Relaxed surfaces of Mn3Fe2Ge3 (P63/mcm)

Miller indices refer to the conventional cell with roughly a = 7.1 Å, c = 4.9 Å. A slab's termination, or an adsorbate's site, needn't be the most stable one. Unless it was free, the lattice is the bulk crystal's, which may come from another functional.

A (10-12) slab with O added as an adsorbate (16 Fe, 24 Ge, 24 Mn and 1 O atoms, net moment 124.8 μB), relaxed in r2SCAN with the first 32 atoms held:
65
Lattice="7.182 0 0 0 13.3682 0 0 0 22.9077" pbc="T T F"
Ge 5.698 1.782 5.845
Ge 5.075 8.466 5.845
Ge 0.792 6.066 6.429
Ge 2.799 12.75 6.429
Mn 0.724 0.8 6.463
Fe 7.129 3.745 6.516
Mn 2.867 7.484 6.463
Fe 3.644 10.429 6.516
Mn 5.489 6.234 6.908
Mn 5.284 12.919 6.908
Fe 3.542 1.686 7.187
Fe 0.049 8.37 7.187
Ge 4.849 3.851 7.299
Ge 5.924 10.535 7.299
Mn 2.602 4.778 7.55
Mn 0.989 11.463 7.55
Ge 1.416 2.631 8.055
Ge 2.175 9.315 8.055
Mn 6.244 1.928 8.519
Mn 4.529 8.612 8.519
Fe 7.153 4.734 8.673
Fe 3.62 11.418 8.673
Mn 1.842 0.369 9.033
Mn 1.749 7.053 9.033
Ge 4.38 0.421 9.138
Ge 6.393 7.105 9.138
Fe 3.558 2.833 9.357
Fe 0.033 9.517 9.357
Mn 4.365 5.775 9.628
Mn 6.409 12.459 9.628
Ge 2.095 4.81 10.061
Ge 1.496 11.494 10.061
Ge 5.685 3.652 10.352
Ge 5.066 10.352 10.431
Mn 2.801 9.373 10.73
Mn 0.786 2.711 10.767
Fe 7.141 5.635 11.045
Fe 3.625 12.362 11.002
Ge 2.808 1.367 11.265
Ge 0.793 8.063 11.32
Mn 5.353 1.385 11.384
Mn 5.417 8.077 11.388
Fe 3.569 3.722 11.738
Fe 0.029 10.431 11.702
Mn 0.85 13.316 11.828
Mn 2.681 6.553 11.911
Ge 5.723 12.448 12.347
Ge 5.026 5.813 12.401
Ge 2.215 11.352 12.846
Mn 6.187 3.642 12.867
Ge 1.287 4.538 13.017
Mn 4.506 10.342 13.124
Fe 3.603 0.049 13.213
Fe 0.007 6.712 13.232
Mn 1.886 2.175 13.498
Mn 1.938 8.937 13.518
Fe 3.581 4.635 13.93
Ge 6.581 9.001 13.869
Fe 0.029 11.358 13.91
Mn 6.421 0.913 13.958
Ge 4.367 2.331 13.991
Mn 4.385 7.596 14.059
O 3.585 9.248 14.464
Ge 1.455 13.311 14.545
Ge 2.081 6.468 14.574

A (10-12) slab with O added as an adsorbate (16 Fe, 24 Ge, 24 Mn and 1 O atoms, net moment 124.8 μB), relaxed in r2SCAN with the first 32 atoms held:
65
Lattice="7.182 0 0 0 13.3682 0 0 0 22.9077" pbc="T T F"
Ge 5.698 1.782 5.845
Ge 5.075 8.466 5.845
Ge 0.792 6.066 6.429
Ge 2.799 12.75 6.429
Mn 0.724 0.8 6.463
Fe 7.129 3.745 6.516
Mn 2.867 7.484 6.463
Fe 3.644 10.429 6.516
Mn 5.489 6.234 6.908
Mn 5.284 12.919 6.908
Fe 3.542 1.686 7.187
Fe 0.049 8.37 7.187
Ge 4.849 3.851 7.299
Ge 5.924 10.535 7.299
Mn 2.602 4.778 7.55
Mn 0.989 11.463 7.55
Ge 1.416 2.631 8.055
Ge 2.175 9.315 8.055
Mn 6.244 1.928 8.519
Mn 4.529 8.612 8.519
Fe 7.153 4.734 8.673
Fe 3.62 11.418 8.673
Mn 1.842 0.369 9.033
Mn 1.749 7.053 9.033
Ge 4.38 0.421 9.138
Ge 6.393 7.105 9.138
Fe 3.558 2.833 9.357
Fe 0.033 9.517 9.357
Mn 4.365 5.775 9.628
Mn 6.409 12.459 9.628
Ge 2.095 4.81 10.061
Ge 1.496 11.494 10.061
Ge 5.687 3.657 10.347
Ge 5.086 10.348 10.348
Mn 0.786 2.702 10.764
Mn 2.819 9.373 10.779
Fe 7.136 5.645 11.039
Fe 3.638 12.335 11.042
Ge 2.807 1.379 11.309
Ge 0.782 8.045 11.264
Mn 5.366 1.409 11.383
Mn 5.419 8.098 11.377
Fe 3.565 3.744 11.729
Fe 0.021 10.407 11.732
Mn 2.655 6.554 11.877
Mn 0.958 13.216 11.962
Ge 5 5.836 12.358
Ge 5.756 12.526 12.369
Mn 6.184 3.69 12.856
Mn 4.609 10.38 12.873
Ge 2.303 11.183 12.909
Ge 1.262 4.632 13.06
Fe 3.562 0.033 13.23
Fe 7.128 6.779 13.222
Mn 1.673 8.866 13.509
Mn 1.841 2.263 13.574
Ge 4.358 2.358 13.913
Fe 3.544 4.698 13.904
Mn 4.312 7.673 13.945
Fe 0.067 11.406 13.881
Ge 6.394 9.085 14.012
Mn 6.396 0.885 14.089
Ge 2.113 6.652 14.564
Ge 1.608 13.164 14.782
O 0.776 1.5 15.026

A (10-12) slab (16 Fe, 24 Ge and 24 Mn atoms, net moment 124.3 μB), relaxed in r2SCAN with the first 32 atoms held:
64
Lattice="7.182 0 0 0 13.3682 0 0 0 22.9077" pbc="T T F"
Ge 5.698 1.782 5.845
Ge 5.075 8.466 5.845
Ge 0.792 6.066 6.429
Ge 2.799 12.75 6.429
Mn 0.724 0.8 6.463
Fe 7.129 3.745 6.516
Mn 2.867 7.484 6.463
Fe 3.644 10.429 6.516
Mn 5.489 6.234 6.908
Mn 5.284 12.919 6.908
Fe 3.542 1.686 7.187
Fe 0.049 8.37 7.187
Ge 4.849 3.851 7.299
Ge 5.924 10.535 7.299
Mn 2.602 4.778 7.55
Mn 0.989 11.463 7.55
Ge 1.416 2.631 8.055
Ge 2.175 9.315 8.055
Mn 6.244 1.928 8.519
Mn 4.529 8.612 8.519
Fe 7.153 4.734 8.673
Fe 3.62 11.418 8.673
Mn 1.842 0.369 9.033
Mn 1.749 7.053 9.033
Ge 4.38 0.421 9.138
Ge 6.393 7.105 9.138
Fe 3.558 2.833 9.357
Fe 0.033 9.517 9.357
Mn 4.365 5.775 9.628
Mn 6.409 12.459 9.628
Ge 2.095 4.81 10.061
Ge 1.496 11.494 10.061
Ge 5.686 3.669 10.343
Ge 5.087 10.354 10.343
Mn 0.772 2.701 10.777
Mn 2.819 9.382 10.778
Fe 7.149 5.647 11.051
Fe 3.622 12.331 11.05
Ge 2.801 1.373 11.27
Ge 0.787 8.058 11.268
Mn 5.34 1.428 11.37
Mn 5.432 8.112 11.369
Fe 3.563 3.747 11.733
Fe 0.029 10.43 11.731
Mn 2.652 6.553 11.884
Mn 0.939 13.233 11.885
Ge 5.006 5.852 12.35
Ge 5.766 12.534 12.35
Mn 6.194 3.707 12.848
Mn 4.579 10.387 12.846
Ge 1.252 4.638 13.12
Ge 2.34 11.323 13.119
Fe 3.652 0.12 13.222
Fe 7.123 6.802 13.222
Mn 1.903 2.256 13.496
Mn 1.689 8.939 13.491
Mn 6.46 1.006 13.929
Fe 3.534 4.745 13.887
Mn 4.309 7.695 13.925
Fe 0.059 11.427 13.887
Ge 4.385 2.427 13.976
Ge 6.389 9.11 13.975
Ge 1.488 0.028 14.555
Ge 2.103 6.712 14.555
